Relaxed structures from a DFT study of these cases:
- interstitial O in Ru2Al3 (I4/mmm)
- a neutral Al vacancy in Ru2Al3 (I4/mmm); the lowest of the inequivalent Al sites
- O trapped at a vacancy of Al in Ru2Al3 (I4/mmm); the lowest of the inequivalent Al sites
- a neutral Ru vacancy in Ru2Al3 (I4/mmm)
- O trapped at a vacancy of Ru in Ru2Al3 (I4/mmm)
- O migration by the interstitial mechanism in Ru2Al3 (I4/mmm)

They can include metastable forms, forms that only their symmetry keeps from distorting, and reference structures, such as a clean host or a free molecule. Many lattices were held, and may come from another functional. Learned potentials proposed many of the starting structures, and made any amorphous part.

A supercell (75 Al, 1 O and 50 Ru atoms), relaxed in r2SCAN:
126
Lattice="7.6993 -7.6993 -7.1388 7.6993 7.6993 7.1388 -7.6993 -7.6993 7.1388" pbc="T T T"
Ru 6.155 -6.142 -5.618
Ru 9.242 -6.149 -5.613
Al 7.7 -7.67 -4.337
Al 3.068 -12.329 -2.789
Al 3.069 -9.239 -2.78
Al 6.155 -9.239 -2.805
Al 9.241 -6.15 -2.785
Al 3.068 -6.149 -2.789
Al 6.148 -6.141 -2.783
Al 3.063 -3.062 -2.766
Al 6.157 -3.073 -2.77
Al 9.239 -3.074 -2.776
Ru 7.7 -7.69 -1.558
Ru 4.607 -10.788 -1.536
Ru 4.607 -7.69 -1.536
Ru 4.61 -4.61 -1.522
Ru 7.698 -4.614 -1.52
Ru 10.764 -4.632 -1.515
Ru 1.564 -1.539 -1.416
Ru 13.717 -1.54 -1.106
Al 6.151 -9.239 -0.12
Al 0.044 -15.333 0.045
Al 0.006 -12.319 0.002
Al 0.004 -9.239 -0.002
Al 3.07 -9.239 -0.016
Al 0.006 -6.159 0.002
Al 3.067 -6.146 -0.015
Al 6.15 -6.139 -0.023
Al 9.251 -6.142 -0.018
Al 0.045 -3.144 0.045
Al 3.093 -3.098 0.024
Al 6.158 -3.086 0.001
Al 9.233 -3.087 0.002
Al 3.093 0.019 0.024
Ru -1.54 -10.773 1.508
Ru 1.548 -10.774 1.518
Ru -1.54 -7.704 1.509
Ru 1.548 -7.703 1.518
Ru 4.604 -7.679 1.476
Ru -1.545 -4.637 1.521
Ru 1.543 -4.63 1.526
Ru 4.623 -4.629 1.522
Ru 7.697 -4.628 1.521
Ru 10.763 -4.632 1.538
Ru 1.534 -1.54 1.549
Ru 4.623 -1.54 1.513
Ru 7.695 -1.539 1.514
Ru 10.768 -1.539 1.513
Ru 7.696 1.548 1.521
Ru 4.623 1.55 1.522
Ru 10.763 1.553 1.538
Ru -1.503 -1.54 1.55
Al 6.158 -9.239 2.432
Al -0.002 -12.306 2.773
Al 3.075 -12.319 2.772
Al 0 -9.239 2.766
Al 3.105 -9.239 2.77
Al -0.002 -6.172 2.773
Al 3.075 -6.158 2.772
Al 6.173 -6.193 2.76
Al 0.001 -3.108 2.802
Al 3.088 -3.083 2.78
Al 6.16 -3.085 2.771
Al 9.227 -3.081 2.776
Al 12.319 -3.078 2.788
Al 3.088 0.004 2.78
Al 6.16 0.006 2.771
Al 9.227 0.002 2.776
Al 12.319 -0.001 2.788
Al 1.548 -1.54 4.343
Al -4.636 -7.717 4.373
Al -1.542 -7.706 4.369
Al 1.54 -7.705 4.363
Al 4.597 -7.677 4.401
Al -1.551 -4.638 4.356
Al 1.542 -4.628 4.353
Al 4.628 -4.631 4.359
Al 7.693 -4.633 4.363
Al 4.625 -1.54 4.365
Al 7.693 -1.539 4.368
Al 4.627 1.552 4.359
Al 7.693 1.554 4.363
Al 4.597 4.597 4.401
Al 7.709 4.652 4.41
Ru -3.079 -9.239 5.625
Ru 0.001 -9.239 5.625
Ru 3.087 -9.239 5.612
Ru -3.089 -6.168 5.617
Ru -0.001 -6.164 5.619
Ru 6.153 -6.187 5.631
Ru 3.064 -6.147 5.624
Ru 0.001 -3.088 5.581
Ru 3.085 -3.085 5.609
Ru 6.16 -3.088 5.621
Ru 9.232 -3.085 5.616
Ru 3.085 0.006 5.609
Ru 6.16 0.009 5.621
Ru 9.232 0.006 5.616
Ru 6.153 3.108 5.631
Ru 9.236 3.089 5.623
Al -1.541 -7.692 7.14
Al 1.534 -7.691 7.141
Al -4.633 -4.632 7.124
Al -1.549 -4.639 7.115
Al 1.552 -4.636 7.12
Al 4.613 -4.621 7.139
Al 1.57 -1.54 7.089
Al 4.618 -1.54 7.129
Al 4.613 1.542 7.139
Al 4.53 -7.597 7.198
Al 4.53 4.518 7.198
Ru 0.035 -3.101 8.549
Ru 0.035 0.021 8.549
Ru -3.095 -3.099 8.615
Ru 3.086 -3.083 8.636
Ru 3.086 0.004 8.636
Al 1.556 -1.54 9.834
Al -1.527 -4.586 9.899
Al 1.525 -4.595 9.91
Al 4.613 -4.603 9.916
Al 4.615 -1.54 9.902
Al 1.525 1.516 9.911
Al 4.613 1.524 9.916
O -1.037 -1.54 11.233
Al 0.01 -0.033 11.549
Ru 1.537 1.531 12.762

A supercell (75 Al, 1 O and 50 Ru atoms), relaxed in r2SCAN:
126
Lattice="7.6993 -7.6993 -7.1388 7.6993 7.6993 7.1388 -7.6993 -7.6993 7.1388" pbc="T T T"
Al 7.699 -7.669 -7.096
Ru 6.15 -9.229 -5.594
Ru 6.159 -6.161 -5.617
Al 7.699 -7.687 -4.34
Al 3.074 -12.323 -2.763
Al 3.074 -9.234 -2.764
Al 6.14 -9.219 -2.751
Al 3.093 -6.173 -2.778
Al 6.155 -6.154 -2.764
Al 3.108 -3.08 -2.815
Al 6.152 -3.08 -2.77
Al 9.246 -3.079 -2.77
Al 12.29 -3.079 -2.815
Ru 4.609 -10.778 -1.506
Ru 4.612 -7.691 -1.501
Ru 7.699 -7.688 -1.505
Ru 4.601 -4.62 -1.517
Ru 7.699 -4.612 -1.515
Al 0 -12.325 0.003
Al 3.064 -12.321 0
Al 0 -9.232 0.003
Al 3.064 -9.236 0
Al 6.158 -9.237 -0.006
Al 0 -6.19 0.043
Al 3.07 -6.15 0.006
Al 6.157 -6.143 0
Al 9.242 -6.143 0
Al 3.11 -3.079 0.043
Al 6.153 -3.08 0.003
Al 9.246 -3.079 0.003
Al 12.289 -3.079 0.043
Al 3.07 -0.009 0.005
Al 6.157 -0.016 0
Al 9.241 -0.016 0
Al 12.328 -0.009 0.005
Al 0.001 -3.078 0.419
Ru -1.537 -10.779 1.518
Ru 1.537 -10.778 1.517
Ru 4.61 -10.779 1.507
Ru -1.54 -7.697 1.522
Ru 1.54 -7.697 1.522
Ru 4.607 -7.687 1.5
Ru 7.699 -7.689 1.508
Ru -1.549 -4.628 1.544
Ru 1.549 -4.629 1.544
Ru 4.617 -4.619 1.522
Ru 7.699 -4.616 1.517
Ru 1.55 -1.529 1.544
Ru 4.617 -1.539 1.522
Ru 7.699 -1.542 1.517
Ru 10.781 -1.539 1.522
Ru 1.54 1.538 1.522
Ru 4.608 1.529 1.5
Ru 7.699 1.53 1.506
Ru 10.791 1.528 1.5
Al 6.116 -9.196 2.73
Al 0 -12.318 2.776
Al 0 -9.24 2.776
Al 3.072 -9.232 2.762
Al 0 -6.17 2.799
Al 3.087 -6.166 2.782
Al 6.152 -6.151 2.762
Al 3.091 -3.079 2.799
Al 6.16 -3.079 2.776
Al 9.238 -3.079 2.776
Al 12.308 -3.079 2.799
Al 3.087 0.008 2.782
Al 6.152 -0.007 2.762
Al 9.246 -0.007 2.762
Al 12.311 0.008 2.782
Al 0 -3.079 2.919
Al 7.699 -7.67 4.323
Al 7.699 1.511 4.324
Al -4.606 -7.685 4.361
Al -1.544 -7.704 4.375
Al 1.544 -7.704 4.375
Al 4.606 -7.686 4.361
Al -1.56 -4.639 4.388
Al 1.56 -4.639 4.388
Al 4.625 -4.623 4.375
Al 7.699 -4.626 4.369
Al 1.56 -1.519 4.388
Al 4.625 -1.535 4.375
Al 7.699 -1.532 4.369
Al 1.544 1.546 4.375
Al 4.607 1.527 4.361
Ru -3.098 -9.239 5.621
Ru 0 -9.246 5.623
Ru 3.098 -9.239 5.622
Ru 6.159 -9.237 5.609
Ru -3.088 -6.167 5.638
Ru 0 -6.17 5.633
Ru 3.088 -6.167 5.638
Ru 6.159 -6.178 5.621
Ru 0 -3.079 5.618
Ru 3.09 -3.079 5.633
Ru 6.167 -3.079 5.623
Ru 9.232 -3.079 5.624
Ru 3.088 0.009 5.638
Ru 6.159 0.019 5.622
Ru 9.239 0.019 5.622
Ru 3.098 3.08 5.621
Ru 6.159 3.079 5.61
Ru 9.24 3.079 5.61
O 7.696 4.616 5.817
Al -1.541 -4.62 7.132
Al 1.541 -4.621 7.132
Al 4.635 -4.622 7.138
Al 1.541 -1.538 7.133
Al 4.635 -1.537 7.139
Al 4.629 1.55 7.145
Ru 3.089 -3.079 8.646
Ru 3.092 0.013 8.64
Ru 0 -3.079 8.657
Ru 3.082 3.08 8.661
Al -1.582 -4.662 9.868
Al 1.583 -4.663 9.868
Al -4.627 -4.626 9.901
Al 4.627 -4.626 9.901
Al 1.583 -1.496 9.869
Al 4.627 -1.533 9.901
Al 1.547 1.548 9.901
Al 4.612 1.533 9.921
Al 0.002 -3.078 11.177
Ru 1.541 -1.538 12.747
Ru 1.54 1.522 12.76

A supercell (75 Al, 1 O and 50 Ru atoms), relaxed in r2SCAN:
126
Lattice="7.6993 -7.6993 -7.1388 7.6993 7.6993 7.1388 -7.6993 -7.6993 7.1388" pbc="T T T"
Ru 6.155 -9.236 -5.585
Ru 6.154 -6.173 -5.627
Ru 9.232 -6.164 -5.634
Al 7.699 -7.697 -4.361
Al 3.056 -12.332 -2.769
Al 3.057 -9.226 -2.769
Al 6.155 -9.231 -2.784
Al 3.084 -6.166 -2.783
Al 6.154 -6.154 -2.776
Al 9.225 -6.165 -2.783
Al 3.082 -3.079 -2.791
Al 6.154 -3.079 -2.781
Al 9.227 -3.08 -2.791
Al 12.248 -3.079 -2.835
Ru 4.612 -10.779 -1.539
Ru 4.615 -7.699 -1.523
Ru 7.693 -7.699 -1.523
Ru 4.613 -4.62 -1.525
Ru 7.695 -4.619 -1.524
Ru 10.766 -4.63 -1.535
Al 3.073 -12.316 -0.009
Al 3.074 -9.241 -0.009
Al 0.032 -6.178 -0.009
Al 3.077 -6.161 -0.009
Al 6.154 -6.154 -0.008
Al 9.231 -6.16 -0.008
Al 0.299 -3.079 -0.008
Al 3.107 -3.079 -0.008
Al 6.154 -3.079 -0.008
Al 9.202 -3.08 -0.008
Al 12.012 -3.08 -0.005
Ru -1.546 -10.778 1.504
Ru 1.529 -10.779 1.5
Ru 4.611 -10.779 1.523
Ru -1.545 -7.685 1.512
Ru 1.533 -7.694 1.505
Ru 4.614 -7.699 1.505
Ru 7.692 -7.698 1.506
Ru 1.543 -4.63 1.519
Ru 4.612 -4.619 1.508
Ru 7.694 -4.62 1.508
Ru 10.766 -4.631 1.52
Ru 1.542 -1.529 1.519
Ru 4.612 -1.538 1.508
Ru 7.695 -1.539 1.508
Ru 10.767 -1.529 1.519
Ru 4.614 1.54 1.505
Ru 7.693 1.54 1.505
Ru 10.775 1.535 1.505
Ru -1.544 -4.623 1.555
Al -0.007 -12.32 2.758
Al 3.055 -12.332 2.751
Al -0.007 -9.237 2.758
Al 3.055 -9.226 2.751
Al 6.154 -9.23 2.767
Al 0.001 -6.162 2.778
Al 3.083 -6.166 2.766
Al 6.154 -6.154 2.759
Al 9.225 -6.166 2.766
Al 0.059 -3.08 2.817
Al 3.082 -3.079 2.775
Al 6.154 -3.079 2.765
Al 9.227 -3.079 2.774
Al 12.251 -3.08 2.817
Al 3.083 0.008 2.766
Al 6.154 -0.004 2.759
Al 9.226 0.007 2.766
Al 12.31 0.002 2.777
Al 4.609 -7.697 4.344
Al 7.7 -7.697 4.344
Al 4.609 1.539 4.344
Al 7.7 1.539 4.344
Al 7.76 4.62 4.304
Al -4.616 -7.692 4.356
Al -1.544 -7.704 4.363
Al 1.526 -7.693 4.357
Al -1.544 -4.628 4.355
Al 1.554 -4.633 4.37
Al 4.616 -4.621 4.363
Al 7.692 -4.621 4.363
Al 1.553 -1.526 4.37
Al 4.616 -1.536 4.363
Al 7.692 -1.537 4.363
Ru -3.086 -9.238 5.614
Ru -0.004 -9.239 5.615
Ru 3.067 -9.229 5.604
Ru 6.155 -9.235 5.566
Ru -3.084 -6.16 5.616
Ru -0.006 -6.16 5.616
Ru 3.076 -6.164 5.616
Ru 6.154 -6.173 5.61
Ru 9.233 -6.164 5.616
Ru -0.002 -3.08 5.599
Ru 3.08 -3.079 5.619
Ru 6.154 -3.079 5.616
Ru 9.229 -3.079 5.619
Ru 3.076 0.005 5.616
Ru 6.155 0.016 5.609
Ru 9.233 0.005 5.615
Ru 6.155 3.077 5.566
Ru 9.243 3.069 5.602
Al -7.669 -7.681 7.13
Al -4.622 -7.697 7.13
Al -1.545 -7.704 7.13
Al 1.532 -7.698 7.131
Al 4.58 -7.681 7.13
Al -1.545 -4.612 7.13
Al 1.536 -4.617 7.13
Al 4.623 -4.622 7.13
Al 7.685 -4.622 7.13
Al -1.545 -1.547 7.13
Al 1.536 -1.541 7.13
Al 4.623 -1.536 7.13
Al 7.685 -1.536 7.13
Al 4.579 1.521 7.13
O 6.157 4.616 7.128
Ru 3.08 -3.079 8.638
Ru 3.075 0.005 8.643
Ru -0.002 -3.079 8.661
Al -1.545 -4.628 9.906
Al 1.554 -4.632 9.89
Al 4.616 -4.621 9.896
Al 1.554 -1.526 9.89
Al 4.616 -1.537 9.896
Al 4.61 1.538 9.917
Ru 1.543 -1.529 12.741

A supercell (74 Al, 1 O and 50 Ru atoms), relaxed in r2SCAN:
125
Lattice="7.6993 -7.6993 -7.1388 7.6993 7.6993 7.1388 -7.6993 -7.6993 7.1388" pbc="T T T"
Ru 6.148 -9.227 -5.621
Ru 6.132 -6.129 -5.598
Al 7.677 -7.68 -4.362
Al 3.08 -9.236 -2.77
Al 6.15 -9.231 -2.773
Al 3.064 -6.145 -2.753
Al 6.126 -6.123 -2.773
Al 6.342 -3.08 -2.765
Al 9.251 -3.08 -2.773
Al 12.314 -3.08 -2.769
Ru 4.615 -7.68 -1.512
Ru 7.685 -7.681 -1.529
Ru 4.578 -4.575 -1.467
Ru 7.713 -4.629 -1.502
Ru 10.774 -4.621 -1.508
Ru 4.577 -1.582 -1.469
Al 3.083 -9.235 -0.003
Al 6.156 -6.152 0.003
Al 3.069 -6.149 0.001
Al 3.024 -3.08 0.018
Al 6.199 -3.08 0.033
Al 9.242 -3.08 0.01
Al 12.316 -3.079 0.003
Al 3.069 -0.011 0.001
Al 6.156 -0.007 0.003
Ru -1.518 -10.779 1.445
Ru 1.549 -10.779 1.504
Ru -1.567 -7.73 1.541
Ru 1.538 -7.693 1.509
Ru 4.622 -7.704 1.516
Ru -1.551 -4.631 1.517
Ru 1.519 -4.629 1.533
Ru 4.621 -4.633 1.499
Ru 7.713 -4.629 1.518
Ru 1.519 -1.531 1.533
Ru 4.621 -1.527 1.499
Ru 7.712 -1.531 1.518
Ru 10.782 -1.53 1.52
Ru 1.538 1.534 1.508
Ru 4.622 1.545 1.516
Ru 7.711 1.554 1.535
Ru 10.775 1.586 1.543
Al 0.017 -12.327 2.743
Al 0.017 -9.231 2.743
Al 3.082 -9.239 2.765
Al -0.023 -6.179 2.777
Al 3.084 -6.158 2.77
Al 6.167 -6.167 2.775
Al -0.02 -3.08 2.779
Al 3.086 -3.08 2.782
Al 6.152 -3.08 2.773
Al 9.244 -3.08 2.776
Al 3.085 -0.002 2.769
Al 6.166 0.007 2.774
Al 9.242 0.007 2.781
Al 12.307 0.014 2.781
O -3.18 -10.78 4.083
Al 1.528 -4.627 4.341
Al 4.621 -4.626 4.339
Al 1.528 -1.533 4.341
Al 4.621 -1.533 4.34
Al -4.635 -7.714 4.386
Al -1.573 -7.736 4.365
Al 1.547 -7.697 4.361
Al 4.615 -7.701 4.364
Al -4.619 -4.623 4.369
Al -1.549 -4.628 4.366
Al 7.704 -4.625 4.352
Al 7.704 -1.535 4.353
Al 1.548 1.537 4.361
Al 4.616 1.541 4.364
Al 7.72 1.569 4.36
Al 7.688 4.62 4.388
Ru 0.013 -9.23 5.637
Ru 3.074 -9.237 5.631
Ru 6.146 -9.237 5.628
Ru -3.084 -6.178 5.628
Ru -0.015 -6.178 5.61
Ru 3.075 -6.161 5.62
Ru 6.168 -6.171 5.616
Ru -3.08 -3.08 5.625
Ru -0.01 -3.08 5.612
Ru 3.07 -3.08 5.565
Ru 6.165 -3.08 5.589
Ru 9.239 -3.08 5.621
Ru 3.075 0.001 5.62
Ru 6.168 0.012 5.616
Ru 9.238 -0.001 5.622
Ru 6.145 3.078 5.628
Ru 9.243 3.111 5.629
Al 4.614 -7.68 7.147
Al 1.488 -4.659 7.111
Al 4.65 -4.652 7.096
Al -4.616 -4.623 7.136
Al -1.531 -4.625 7.141
Al 7.705 -4.631 7.121
Al -1.531 -1.534 7.141
Al 1.488 -1.501 7.111
Al 4.65 -1.508 7.096
Al 7.705 -1.529 7.121
Al 4.614 1.521 7.146
Al 7.707 1.555 7.126
Al 7.674 4.619 7.15
Al 7.708 7.684 7.126
Al 1.548 -7.675 7.152
Al 1.548 1.516 7.152
Ru 3.061 -3.08 8.407
Ru -3.074 -3.08 8.65
Ru 0.015 -3.08 8.653
Ru 0.013 -0.014 8.674
Ru 3.077 -0.046 8.68
Ru 3.082 3.071 8.658
Al -4.617 -4.619 9.904
Al -1.538 -4.615 9.914
Al 4.535 -4.491 9.88
Al 4.536 -1.668 9.879
Al -1.538 -1.545 9.914
Al 1.544 1.532 9.92
Al 4.608 1.526 9.919
Al 4.619 4.62 9.914
Al 1.597 -4.528 9.955
Al 1.597 -1.632 9.955
Al 0.021 -0.029 11.499
Ru 1.543 -1.572 12.768
Ru 1.539 1.541 12.761

A supercell (74 Al, 1 O and 50 Ru atoms), relaxed in r2SCAN:
125
Lattice="7.6993 -7.6993 -7.1388 7.6993 7.6993 7.1388 -7.6993 -7.6993 7.1388" pbc="T T T"
Ru 6.165 -6.165 -5.691
Ru 6.146 -9.226 -5.606
Ru 9.226 -6.145 -5.606
Al 7.662 -7.662 -4.342
Al 3.088 -9.23 -2.768
Al 6.143 -9.231 -2.774
Al 9.231 -6.143 -2.775
O 4.69 -4.692 -2.842
Ru 3.095 -3.097 -2.794
Al 9.23 -3.088 -2.768
Al 6.08 -6.08 -2.69
Al 3.223 -6.006 -2.676
Al 6.007 -3.223 -2.676
Ru 4.61 -7.707 -1.464
Ru 7.68 -7.68 -1.521
Ru 7.707 -4.61 -1.464
Al 3.067 -12.319 0.008
Al 3.049 -9.243 0.015
Al -0.02 -6.187 0.021
Al -0.032 -3.06 0.033
Al 12.319 -3.067 0.008
Al 9.243 -3.049 0.015
Al 3.061 0.032 0.032
Al 6.187 0.019 0.02
Al 3.023 -6.21 0.058
Al 6.22 -6.22 0.053
Al 3.06 -3.061 0.057
Al 6.211 -3.023 0.057
Ru -1.532 -10.777 1.434
Ru 10.777 1.532 1.433
Ru 1.524 -10.778 1.527
Ru -1.551 -7.721 1.532
Ru 1.517 -7.722 1.541
Ru 4.623 -7.702 1.52
Ru -1.546 -4.619 1.519
Ru 1.536 -4.621 1.506
Ru 4.629 -4.629 1.489
Ru 7.702 -4.623 1.52
Ru 1.517 -1.517 1.517
Ru 4.621 -1.536 1.503
Ru 7.722 -1.517 1.54
Ru 10.778 -1.524 1.528
Ru 4.62 1.546 1.519
Ru 7.721 1.551 1.531
Al -0.04 -12.312 2.772
Al 3.079 -12.309 2.774
Al -0.055 -9.289 2.805
Al 3.078 -9.251 2.779
Al -0.011 -6.162 2.778
Al 3.062 -6.176 2.782
Al 6.181 -6.181 2.785
Al -0.008 -3.071 2.78
Al 3.064 -3.063 2.779
Al 6.176 -3.061 2.782
Al 9.251 -3.078 2.779
Al 12.31 -3.079 2.774
Al 3.072 0.008 2.779
Al 6.161 0.011 2.777
Al 12.312 0.04 2.773
Al 9.289 0.055 2.805
Al 4.62 -7.713 4.346
Al 1.529 -4.62 4.337
Al 4.622 -4.622 4.321
Al 7.712 -4.619 4.345
Al 1.521 -1.52 4.344
Al 4.62 -1.528 4.338
Al -4.612 -7.706 4.355
Al -1.555 -7.703 4.361
Al 1.514 -7.724 4.351
Al -4.614 -4.625 4.373
Al -1.547 -4.619 4.364
Al 7.724 -1.514 4.351
Al 4.62 1.548 4.364
Al 7.702 1.555 4.361
Al 4.625 4.614 4.374
Al 7.708 4.613 4.356
Ru -0.044 -9.261 5.612
Ru 3.075 -9.245 5.617
Ru -3.075 -6.166 5.635
Ru -0.006 -6.163 5.611
Ru 3.074 -6.169 5.575
Ru 6.166 -6.165 5.574
Ru -3.083 -3.088 5.633
Ru -0.008 -3.075 5.61
Ru 3.077 -3.076 5.559
Ru 6.169 -3.074 5.575
Ru 9.245 -3.074 5.617
Ru 3.076 0.009 5.61
Ru 6.163 0.006 5.612
Ru 9.26 0.044 5.612
Ru 3.088 3.083 5.633
Ru 6.167 3.075 5.636
Ru -3.115 -9.223 5.669
Ru 9.222 3.113 5.672
Al 4.628 -4.628 7.023
Al 1.518 -7.715 7.12
Al 4.622 -7.714 7.114
Al 7.686 -7.685 7.149
Al -1.526 -4.623 7.141
Al 1.523 -4.629 7.094
Al 7.714 -4.622 7.114
Al 1.525 -1.524 7.104
Al 4.629 -1.522 7.094
Al 7.715 -1.518 7.12
Al 4.623 1.526 7.141
Al -1.513 -1.543 7.151
Al 1.544 1.513 7.151
Ru 3.081 -3.081 8.484
Ru -3.076 -3.08 8.65
Ru 3.08 3.076 8.65
Ru 0.017 -3.084 8.651
Ru 0.034 -0.034 8.689
Ru 3.084 -0.017 8.652
Al 4.598 -4.599 9.636
Al -1.537 -4.618 9.906
Al 1.611 -4.602 9.877
Al -1.536 -1.552 9.916
Al 1.628 -1.627 9.908
Al 4.601 -1.612 9.879
Al 1.552 1.537 9.916
Al 4.619 1.538 9.906
Al 0.028 -0.028 11.493
Ru 1.552 -1.552 12.812
Ru -1.526 -1.542 12.76
Ru 1.542 1.527 12.76

A supercell (75 Al, 1 O and 49 Ru atoms), relaxed in r2SCAN:
125
Lattice="7.6993 -7.6993 -7.1388 7.6993 7.6993 7.1388 -7.6993 -7.6993 7.1388" pbc="T T T"
Al 7.589 -7.588 -4.469
O 6.159 -6.159 -4.295
Al 3.122 -9.196 -2.8
Al 6.159 -9.192 -2.777
Al 3.126 -6.159 -2.777
Al 9.193 -6.159 -2.777
Al 3.122 -3.121 -2.799
Al 6.159 -3.125 -2.777
Al 9.196 -3.121 -2.799
Al 6.159 -6.159 -2.493
Ru 4.624 -10.763 -1.528
Ru 10.764 -4.624 -1.528
Ru 4.609 -7.708 -1.442
Ru 4.61 -4.609 -1.442
Ru 7.709 -4.609 -1.441
Al 0.044 -12.274 -0.042
Al 3.089 -12.287 -0.011
Al 3.064 -9.254 0.016
Al 0.031 -9.229 -0.011
Al 0.015 -6.158 -0.004
Al 3.067 -6.159 0.022
Al 0.031 -3.088 -0.011
Al 3.064 -3.063 0.016
Al 6.159 -3.067 0.022
Al 9.255 -3.063 0.016
Al 12.288 -3.088 -0.011
Al 3.089 -0.03 -0.011
Al 6.159 -0.014 -0.004
Al 9.23 -0.03 -0.011
Al 6.159 -6.159 0.103
Ru -1.54 -10.761 1.471
Ru 1.52 -10.797 1.525
Ru -1.54 -7.691 1.509
Ru 1.536 -7.701 1.523
Ru -1.54 -4.626 1.509
Ru 1.536 -4.616 1.523
Ru -1.54 -1.556 1.471
Ru 1.52 -1.519 1.524
Ru 4.617 -1.535 1.523
Ru 7.701 -1.535 1.523
Ru 10.798 -1.519 1.525
Ru 1.557 1.541 1.471
Ru 4.627 1.541 1.509
Ru 7.692 1.541 1.509
Ru 10.762 1.541 1.471
Ru 4.614 -7.704 1.558
Ru 4.614 -4.613 1.558
Ru 7.704 -4.614 1.558
Al -0.11 -12.428 2.67
Al 12.429 0.111 2.669
Al 3.058 -9.26 2.786
Al -0.011 -9.242 2.774
Al -0.005 -6.159 2.772
Al 3.07 -6.159 2.79
Al 6.159 -6.159 2.81
Al -0.011 -3.075 2.774
Al 3.058 -3.057 2.785
Al 6.159 -3.069 2.79
Al 9.26 -3.057 2.785
Al 3.076 0.012 2.774
Al 6.159 0.006 2.772
Al 9.242 0.012 2.774
Al 1.497 -1.496 4.339
Al -4.612 -7.701 4.365
Al -1.54 -7.697 4.371
Al 1.532 -7.701 4.365
Al 4.602 -7.716 4.357
Al -4.612 -4.616 4.364
Al -1.54 -4.62 4.371
Al 1.532 -4.616 4.364
Al 4.602 -4.601 4.357
Al 7.717 -4.601 4.357
Al 4.617 -1.531 4.364
Al 7.701 -1.531 4.364
Al 4.621 1.541 4.371
Al 7.698 1.541 4.371
Al 4.617 4.613 4.364
Al 7.701 4.613 4.364
Ru -3.075 -9.253 5.611
Ru -0.005 -9.253 5.611
Ru 3.061 -9.257 5.605
Ru 6.159 -9.236 5.631
Ru -3.081 -6.158 5.632
Ru 0.001 -6.158 5.632
Ru 3.082 -6.158 5.631
Ru 6.159 -6.158 5.633
Ru 9.236 -6.158 5.631
Ru -0.005 -3.064 5.611
Ru 3.061 -3.06 5.605
Ru 6.159 -3.081 5.631
Ru 9.258 -3.06 5.605
Ru 3.065 0.006 5.611
Ru 6.159 0 5.632
Ru 9.253 0.006 5.611
Ru 6.159 3.082 5.632
Ru 9.254 3.076 5.611
Ru 0.01 -0.009 5.697
Al -7.655 -7.742 7.097
Al 4.576 -7.742 7.097
Al -1.54 -4.604 7.134
Al 1.53 -4.587 7.128
Al 4.576 -4.575 7.097
Al 4.588 -1.53 7.128
Al 4.605 1.541 7.135
Al -1.54 -1.551 7.16
Al 1.556 -1.555 7.155
Al 1.552 1.541 7.161
Ru -3.082 -3.083 8.662
Ru 0.002 -3.083 8.662
Ru 3.099 -3.098 8.664
Ru 0.005 -0.004 8.697
Ru 3.083 -0.001 8.662
Ru 3.083 3.083 8.662
Al 4.73 -4.729 9.809
Al -4.623 -4.63 9.913
Al -1.54 -4.624 9.911
Al 1.543 -4.63 9.913
Al 1.561 -1.56 9.924
Al -1.54 -1.549 9.929
Al 4.631 -1.542 9.913
Al 1.549 1.541 9.929
Al 4.625 1.541 9.911
Al 4.63 4.624 9.913
Al 0.017 -0.017 11.496
Ru 1.559 -1.558 12.744
